Relaxed structures from a DFT study of the etch step (*N)2(*NH)SiF + H(g) → (*N)2SiF• + *NH2 (H• breaking the Si-N back bond (to *NH), from the N side) on β-Si3N4(0001) with 6.0 NH2 and 6.0 NH per nm²

They can include metastable forms and reference structures, such as a clean host or a free molecule. Learned potentials proposed many of the starting structures, and made any amorphous part.

A slab (FH44N68Si45, net moment 1 μB), relaxed in r2SCAN+rVV10 with the first 60 atoms held:
158
Lattice="13.1581 0 0 -6.5791 11.3953 0 0 0 22.5" pbc="T T F"
H 10.907 0.976 6
H 6.859 1.361 6
H 1.971 1.461 6
H 4.328 4.775 6
H 0.28 5.159 6
H 8.55 5.26 6
H -2.251 8.573 6
H 6.859 8.958 6
H 1.971 9.058 6
H 4.546 1.866 6.36
H -0.657 2.727 6.36
H 9.269 3.005 6.359
H -2.033 5.664 6.36
H 5.922 6.525 6.36
H 2.689 6.803 6.359
H 4.546 9.463 6.36
H -0.657 10.323 6.36
H -3.89 10.602 6.359
N 8.772 0 7.197
Si 10.487 0.212 7.197
Si 7.731 1.379 7.197
Si 1.52 2.207 7.197
N -0.203 2.392 7.197
N 4.609 2.426 7.197
N 8.752 2.779 7.197
N 2.193 3.798 7.197
Si 3.908 4.011 7.197
Si 1.152 5.177 7.197
Si 8.099 6.006 7.197
N -1.97 6.225 7.197
N 6.376 6.191 7.197
N 2.173 6.577 7.197
N -4.386 7.597 7.197
Si -2.672 7.809 7.197
Si 7.731 8.975 7.197
Si 1.52 9.804 7.197
N -0.203 9.989 7.197
N 4.609 10.023 7.197
N -4.406 10.375 7.197
N 4.386 0 8.649
N 10.985 1.02 8.649
N 1.97 1.372 8.649
N 6.783 1.406 8.649
Si 5.059 1.591 8.649
Si -1.152 2.42 8.649
Si 9.251 3.586 8.649
N -2.193 3.799 8.649
N 4.406 4.818 8.649
N 0.203 5.205 8.649
N 8.549 5.171 8.649
Si -1.52 5.389 8.649
Si 5.427 6.218 8.649
Si 2.672 7.384 8.649
N 4.386 7.597 8.649
N -2.173 8.617 8.649
N 1.97 8.969 8.649
N 6.782 9.003 8.649
Si 5.059 9.188 8.649
Si -1.152 10.017 8.649
Si -3.908 11.183 8.649
N 8.772 0.001 10.131
Si 10.493 0.2 10.102
Si 7.739 1.391 10.102
Si 1.508 2.215 10.089
N -0.218 2.391 10.098
N 4.617 2.414 10.096
N 8.762 2.793 10.097
N 2.193 3.804 10.124
Si 3.914 4 10.101
Si 1.158 5.193 10.101
Si 8.085 6.005 10.102
N -1.961 6.21 10.095
N 6.36 6.186 10.094
N 2.18 6.593 10.095
N -4.386 7.595 10.127
Si -2.665 7.797 10.103
Si 7.738 8.983 10.102
Si 1.505 9.806 10.102
N -0.22 9.99 10.096
N 4.617 10.01 10.094
N -4.401 10.389 10.095
N 1.971 1.39 11.536
N 10.989 1.001 11.559
N 6.795 1.419 11.557
Si 5.075 1.583 11.554
Si -1.161 2.402 11.563
Si 9.249 3.603 11.559
N 4.41 4.799 11.558
N 0.216 5.217 11.556
N 8.534 5.176 11.557
Si -1.504 5.388 11.56
Si 5.416 6.206 11.557
Si 2.667 7.404 11.556
N 4.385 7.595 11.646
N -2.173 8.601 11.556
N 1.952 8.976 11.556
N 6.794 9.004 11.552
Si 5.077 9.181 11.554
Si -1.167 10.003 11.558
Si -3.916 11.197 11.556
N 4.383 0 11.651
N -2.187 3.796 11.657
N 4.558 2.454 12.935
N 8.752 2.726 12.939
N 6.42 6.215 12.939
N -2.017 6.26 12.936
N 2.172 6.529 12.938
N -0.158 10.012 12.937
N 4.563 10.047 12.933
N -4.444 10.345 12.93
Si 10.475 0.22 13.02
Si 7.724 1.363 13.02
Si 1.541 2.232 12.968
N -0.148 2.397 12.953
Si 3.897 4.029 13.023
Si 1.143 5.17 13.02
Si 8.116 6.014 13.019
Si -2.686 7.834 13.026
Si 7.716 8.968 13.023
Si 1.536 9.804 13.022
N 8.77 -0.001 13.184
N 2.191 3.803 13.169
N -4.39 7.604 13.18
H 9.502 2.698 13.629
H -0.492 3.074 13.635
H -2.412 5.624 13.629
H 2.922 6.494 13.628
H 6.083 6.896 13.62
H 4.17 9.414 13.628
H -0.518 10.656 13.638
H 4.29 1.825 13.683
H -3.815 10.46 13.718
F 2.029 1.408 14.258
N 10.922 1.112 14.432
N 6.728 1.309 14.436
N 4.331 4.918 14.435
N 0.152 5.09 14.427
N 8.67 5.183 14.428
N -2.238 8.717 14.439
N 6.716 8.883 14.431
N 2.094 8.975 14.431
H 11.903 1.289 14.593
H 6.143 2.111 14.617
H 8.37 4.231 14.577
H 5.305 5.14 14.576
H -0.523 5.821 14.592
H 1.775 8.029 14.579
H -1.256 8.88 14.605
H 6.089 9.659 14.588
H 10.951 3.725 14.959
H 10.453 0.833 15.282
H 7.23 1.04 15.272
H 3.887 4.606 15.288
H 0.609 4.791 15.276
H 8.664 5.719 15.283
H -2.714 8.433 15.283
H 7.227 8.659 15.274
H 2.057 9.517 15.283

A slab (FH44N68Si45, net moment 1 μB), relaxed in r2SCAN+rVV10 with the first 60 atoms held:
158
Lattice="13.1581 0 0 -6.5791 11.3953 0 0 0 22.5" pbc="T T F"
H 10.907 0.976 6
H 6.859 1.361 6
H 1.971 1.461 6
H 4.328 4.775 6
H 0.28 5.159 6
H 8.55 5.26 6
H -2.251 8.573 6
H 6.859 8.958 6
H 1.971 9.058 6
H 4.546 1.866 6.36
H -0.657 2.727 6.36
H 9.269 3.005 6.359
H -2.033 5.664 6.36
H 5.922 6.525 6.36
H 2.689 6.803 6.359
H 4.546 9.463 6.36
H -0.657 10.323 6.36
H -3.89 10.602 6.359
N 8.772 0 7.197
Si 10.487 0.212 7.197
Si 7.731 1.379 7.197
Si 1.52 2.207 7.197
N -0.203 2.392 7.197
N 4.609 2.426 7.197
N 8.752 2.779 7.197
N 2.193 3.798 7.197
Si 3.908 4.011 7.197
Si 1.152 5.177 7.197
Si 8.099 6.006 7.197
N -1.97 6.225 7.197
N 6.376 6.191 7.197
N 2.173 6.577 7.197
N -4.386 7.597 7.197
Si -2.672 7.809 7.197
Si 7.731 8.975 7.197
Si 1.52 9.804 7.197
N -0.203 9.989 7.197
N 4.609 10.023 7.197
N -4.406 10.375 7.197
N 4.386 0 8.649
N 10.985 1.02 8.649
N 1.97 1.372 8.649
N 6.783 1.406 8.649
Si 5.059 1.591 8.649
Si -1.152 2.42 8.649
Si 9.251 3.586 8.649
N -2.193 3.799 8.649
N 4.406 4.818 8.649
N 0.203 5.205 8.649
N 8.549 5.171 8.649
Si -1.52 5.389 8.649
Si 5.427 6.218 8.649
Si 2.672 7.384 8.649
N 4.386 7.597 8.649
N -2.173 8.617 8.649
N 1.97 8.969 8.649
N 6.782 9.003 8.649
Si 5.059 9.188 8.649
Si -1.152 10.017 8.649
Si -3.908 11.183 8.649
N 8.772 0.001 10.129
Si 10.494 0.2 10.103
Si 7.739 1.391 10.103
Si 1.507 2.215 10.09
N -0.219 2.391 10.098
N 4.617 2.414 10.096
N 8.761 2.793 10.096
N 2.193 3.803 10.123
Si 3.914 4 10.101
Si 1.158 5.193 10.101
Si 8.086 6.006 10.101
N -1.961 6.211 10.095
N 6.36 6.186 10.095
N 2.18 6.593 10.095
N -4.386 7.595 10.127
Si -2.665 7.797 10.103
Si 7.737 8.984 10.102
Si 1.505 9.806 10.102
N -0.221 9.99 10.096
N 4.618 10.01 10.094
N -4.401 10.389 10.095
N 1.97 1.389 11.537
N 10.99 1 11.559
N 6.795 1.418 11.557
Si 5.075 1.583 11.554
Si -1.162 2.402 11.564
Si 9.25 3.602 11.559
N 4.41 4.799 11.558
N 0.217 5.217 11.556
N 8.536 5.176 11.557
Si -1.504 5.388 11.559
Si 5.415 6.207 11.556
Si 2.667 7.404 11.555
N 4.385 7.596 11.645
N -2.174 8.602 11.556
N 1.952 8.976 11.556
N 6.794 9.004 11.553
Si 5.077 9.182 11.555
Si -1.167 10.004 11.558
Si -3.916 11.197 11.556
N 4.383 0 11.652
N -2.187 3.796 11.658
N 4.558 2.454 12.936
N 8.75 2.728 12.939
N 6.419 6.218 12.938
N -2.016 6.261 12.934
N 2.171 6.53 12.937
N -0.158 10.012 12.937
N 4.563 10.047 12.934
N -4.441 10.343 12.93
Si 10.477 0.223 13.025
Si 7.726 1.363 13.019
Si 1.539 2.232 12.968
N -0.15 2.398 12.954
Si 3.896 4.029 13.023
Si 1.142 5.171 13.021
Si 8.115 6.017 13.013
Si -2.685 7.834 13.027
Si 7.717 8.969 13.024
Si 1.536 9.805 13.021
N 8.77 -0.001 13.183
N 2.191 3.803 13.167
N -4.39 7.603 13.184
H 9.497 2.7 13.633
H -0.49 3.081 13.633
H -2.374 5.627 13.646
H 2.919 6.497 13.629
H 6.084 6.902 13.617
H 4.171 9.414 13.629
H -0.516 10.66 13.636
H 4.285 1.825 13.681
H -3.812 10.457 13.718
F 2.028 1.408 14.258
N 10.911 1.117 14.433
N 6.73 1.309 14.436
N 4.329 4.919 14.434
N 0.159 5.086 14.43
N 8.635 5.169 14.439
N -2.237 8.715 14.441
N 6.717 8.884 14.432
N 2.094 8.976 14.43
H 11.885 1.316 14.603
H 6.138 2.107 14.615
H 8.288 4.228 14.564
H 5.303 5.146 14.574
H -0.512 5.813 14.619
H 1.771 8.031 14.582
H -1.254 8.883 14.599
H 6.088 9.66 14.582
H 10.567 4.229 15.193
H 10.431 0.85 15.28
H 7.23 1.041 15.272
H 3.885 4.612 15.287
H 0.61 4.755 15.269
H 8.568 5.703 15.294
H -2.702 8.418 15.287
H 7.231 8.674 15.277
H 2.063 9.52 15.281

A slab (FH44N68Si45, net moment 1 μB), relaxed in r2SCAN+rVV10 with the first 60 atoms held:
158
Lattice="13.1581 0 0 -6.5791 11.3953 0 0 0 22.5" pbc="T T F"
H 10.907 0.976 6
H 6.859 1.361 6
H 1.971 1.461 6
H 4.328 4.775 6
H 0.28 5.159 6
H 8.55 5.26 6
H -2.251 8.573 6
H 6.859 8.958 6
H 1.971 9.058 6
H 4.546 1.866 6.36
H -0.657 2.727 6.36
H 9.269 3.005 6.359
H -2.033 5.664 6.36
H 5.922 6.525 6.36
H 2.689 6.803 6.359
H 4.546 9.463 6.36
H -0.657 10.323 6.36
H -3.89 10.602 6.359
N 8.772 0 7.197
Si 10.487 0.212 7.197
Si 7.731 1.379 7.197
Si 1.52 2.207 7.197
N -0.203 2.392 7.197
N 4.609 2.426 7.197
N 8.752 2.779 7.197
N 2.193 3.798 7.197
Si 3.908 4.011 7.197
Si 1.152 5.177 7.197
Si 8.099 6.006 7.197
N -1.97 6.225 7.197
N 6.376 6.191 7.197
N 2.173 6.577 7.197
N -4.386 7.597 7.197
Si -2.672 7.809 7.197
Si 7.731 8.975 7.197
Si 1.52 9.804 7.197
N -0.203 9.989 7.197
N 4.609 10.023 7.197
N -4.406 10.375 7.197
N 4.386 0 8.649
N 10.985 1.02 8.649
N 1.97 1.372 8.649
N 6.783 1.406 8.649
Si 5.059 1.591 8.649
Si -1.152 2.42 8.649
Si 9.251 3.586 8.649
N -2.193 3.799 8.649
N 4.406 4.818 8.649
N 0.203 5.205 8.649
N 8.549 5.171 8.649
Si -1.52 5.389 8.649
Si 5.427 6.218 8.649
Si 2.672 7.384 8.649
N 4.386 7.597 8.649
N -2.173 8.617 8.649
N 1.97 8.969 8.649
N 6.782 9.003 8.649
Si 5.059 9.188 8.649
Si -1.152 10.017 8.649
Si -3.908 11.183 8.649
N 8.772 0.001 10.131
Si 10.493 0.2 10.102
Si 7.739 1.391 10.103
Si 1.508 2.215 10.089
N -0.218 2.39 10.098
N 4.618 2.414 10.096
N 8.762 2.793 10.096
N 2.193 3.804 10.124
Si 3.914 4 10.101
Si 1.158 5.193 10.101
Si 8.086 6.006 10.102
N -1.961 6.21 10.095
N 6.36 6.186 10.095
N 2.179 6.593 10.095
N -4.385 7.595 10.127
Si -2.665 7.797 10.103
Si 7.738 8.984 10.102
Si 1.505 9.805 10.102
N -0.22 9.99 10.096
N 4.617 10.01 10.094
N -4.401 10.389 10.095
N 1.972 1.389 11.536
N 10.989 1.001 11.559
N 6.795 1.417 11.558
Si 5.075 1.583 11.555
Si -1.16 2.403 11.563
Si 9.249 3.604 11.558
N 4.409 4.799 11.558
N 0.216 5.217 11.556
N 8.535 5.177 11.557
Si -1.504 5.388 11.56
Si 5.416 6.205 11.557
Si 2.666 7.403 11.557
N 4.385 7.594 11.646
N -2.172 8.601 11.556
N 1.952 8.976 11.557
N 6.794 9.004 11.552
Si 5.077 9.18 11.553
Si -1.167 10.003 11.558
Si -3.916 11.196 11.556
N 4.384 0 11.652
N -2.187 3.796 11.658
N 4.558 2.454 12.936
N 8.75 2.726 12.936
N 6.419 6.213 12.939
N -2.017 6.259 12.937
N 2.17 6.529 12.939
N -0.157 10.014 12.937
N 4.561 10.046 12.933
N -4.444 10.345 12.93
Si 10.475 0.219 13.017
Si 7.724 1.364 13.02
Si 1.541 2.231 12.967
N -0.148 2.394 12.953
Si 3.897 4.029 13.023
Si 1.14 5.169 13.021
Si 8.116 6.013 13.02
Si -2.686 7.834 13.025
Si 7.717 8.968 13.023
Si 1.536 9.804 13.022
N 8.771 0 13.188
N 2.191 3.802 13.168
N -4.391 7.604 13.179
H 9.486 2.722 13.64
H -0.488 3.073 13.635
H -2.418 5.625 13.628
H 2.919 6.493 13.629
H 6.082 6.893 13.62
H 4.167 9.413 13.627
H -0.518 10.658 13.637
H 4.289 1.825 13.684
H -3.813 10.457 13.717
F 2.026 1.408 14.259
N 10.943 1.094 14.44
N 6.731 1.311 14.438
N 4.329 4.918 14.436
N 0.149 5.08 14.426
N 8.671 5.187 14.429
N -2.238 8.718 14.438
N 6.716 8.881 14.43
N 2.094 8.976 14.432
H 11.932 1.241 14.586
H 6.143 2.112 14.618
H 8.363 4.24 14.591
H 5.303 5.139 14.578
H -0.53 5.805 14.598
H 1.774 8.029 14.578
H -1.256 8.881 14.6
H 6.087 9.657 14.586
H 10.839 3.322 15.146
H 10.491 0.786 15.29
H 7.233 1.043 15.274
H 3.883 4.608 15.287
H 0.604 4.771 15.273
H 8.672 5.731 15.28
H -2.708 8.426 15.283
H 7.227 8.662 15.274
H 2.052 9.517 15.284

A slab (FH44N68Si45, net moment 1 μB), relaxed in r2SCAN+rVV10 with the first 60 atoms held:
158
Lattice="13.1581 0 0 -6.5791 11.3953 0 0 0 22.5" pbc="T T F"
H 10.907 0.976 6
H 6.859 1.361 6
H 1.971 1.461 6
H 4.328 4.775 6
H 0.28 5.159 6
H 8.55 5.26 6
H -2.251 8.573 6
H 6.859 8.958 6
H 1.971 9.058 6
H 4.546 1.866 6.36
H -0.657 2.727 6.36
H 9.269 3.005 6.359
H -2.033 5.664 6.36
H 5.922 6.525 6.36
H 2.689 6.803 6.359
H 4.546 9.463 6.36
H -0.657 10.323 6.36
H -3.89 10.602 6.359
N 8.772 0 7.197
Si 10.487 0.212 7.197
Si 7.731 1.379 7.197
Si 1.52 2.207 7.197
N -0.203 2.392 7.197
N 4.609 2.426 7.197
N 8.752 2.779 7.197
N 2.193 3.798 7.197
Si 3.908 4.011 7.197
Si 1.152 5.177 7.197
Si 8.099 6.006 7.197
N -1.97 6.225 7.197
N 6.376 6.191 7.197
N 2.173 6.577 7.197
N -4.386 7.597 7.197
Si -2.672 7.809 7.197
Si 7.731 8.975 7.197
Si 1.52 9.804 7.197
N -0.203 9.989 7.197
N 4.609 10.023 7.197
N -4.406 10.375 7.197
N 4.386 0 8.649
N 10.985 1.02 8.649
N 1.97 1.372 8.649
N 6.783 1.406 8.649
Si 5.059 1.591 8.649
Si -1.152 2.42 8.649
Si 9.251 3.586 8.649
N -2.193 3.799 8.649
N 4.406 4.818 8.649
N 0.203 5.205 8.649
N 8.549 5.171 8.649
Si -1.52 5.389 8.649
Si 5.427 6.218 8.649
Si 2.672 7.384 8.649
N 4.386 7.597 8.649
N -2.173 8.617 8.649
N 1.97 8.969 8.649
N 6.782 9.003 8.649
Si 5.059 9.188 8.649
Si -1.152 10.017 8.649
Si -3.908 11.183 8.649
N 8.772 0.001 10.132
Si 10.493 0.2 10.101
Si 7.739 1.391 10.102
Si 1.508 2.215 10.089
N -0.218 2.39 10.098
N 4.618 2.414 10.096
N 8.762 2.793 10.097
N 2.192 3.804 10.123
Si 3.914 4 10.101
Si 1.158 5.193 10.102
Si 8.085 6.006 10.103
N -1.961 6.21 10.095
N 6.36 6.186 10.094
N 2.179 6.594 10.095
N -4.385 7.595 10.127
Si -2.665 7.796 10.103
Si 7.738 8.983 10.102
Si 1.505 9.805 10.102
N -0.22 9.99 10.096
N 4.617 10.01 10.094
N -4.401 10.389 10.095
N 1.972 1.39 11.536
N 10.988 1.002 11.559
N 6.795 1.418 11.558
Si 5.075 1.583 11.555
Si -1.161 2.403 11.563
Si 9.249 3.604 11.558
N 4.409 4.799 11.558
N 0.216 5.217 11.557
N 8.534 5.177 11.557
Si -1.504 5.388 11.561
Si 5.416 6.205 11.556
Si 2.666 7.403 11.557
N 4.385 7.594 11.646
N -2.173 8.601 11.556
N 1.952 8.976 11.557
N 6.794 9.004 11.552
Si 5.078 9.179 11.553
Si -1.167 10.003 11.558
Si -3.916 11.197 11.556
N 4.384 0 11.652
N -2.187 3.796 11.658
N 4.559 2.455 12.936
N 8.751 2.727 12.937
N 6.419 6.213 12.938
N -2.017 6.259 12.937
N 2.171 6.529 12.939
N -0.157 10.013 12.937
N 4.562 10.045 12.933
N -4.445 10.345 12.93
Si 10.474 0.218 13.016
Si 7.724 1.364 13.021
Si 1.54 2.232 12.968
N -0.148 2.394 12.952
Si 3.897 4.029 13.023
Si 1.14 5.169 13.022
Si 8.115 6.013 13.02
Si -2.687 7.834 13.025
Si 7.716 8.968 13.023
Si 1.536 9.804 13.023
N 8.771 0 13.188
N 2.191 3.803 13.168
N -4.391 7.604 13.179
H 9.487 2.724 13.642
H -0.492 3.067 13.639
H -2.418 5.624 13.627
H 2.92 6.493 13.628
H 6.08 6.891 13.621
H 4.17 9.412 13.628
H -0.519 10.657 13.637
H 4.292 1.826 13.684
H -3.818 10.461 13.719
F 2.025 1.408 14.259
N 10.945 1.09 14.442
N 6.732 1.311 14.439
N 4.329 4.918 14.436
N 0.15 5.083 14.427
N 8.67 5.189 14.428
N -2.239 8.717 14.438
N 6.717 8.88 14.431
N 2.094 8.976 14.432
H 11.935 1.231 14.59
H 6.145 2.112 14.624
H 8.385 4.236 14.591
H 5.305 5.134 14.58
H -0.532 5.807 14.593
H 1.775 8.029 14.579
H -1.256 8.877 14.602
H 6.093 9.657 14.595
H 10.83 3.299 15.097
H 10.491 0.782 15.291
H 7.228 1.031 15.273
H 3.882 4.607 15.287
H 0.606 4.782 15.275
H 8.694 5.729 15.28
H -2.711 8.427 15.283
H 7.226 8.646 15.272
H 2.053 9.516 15.284
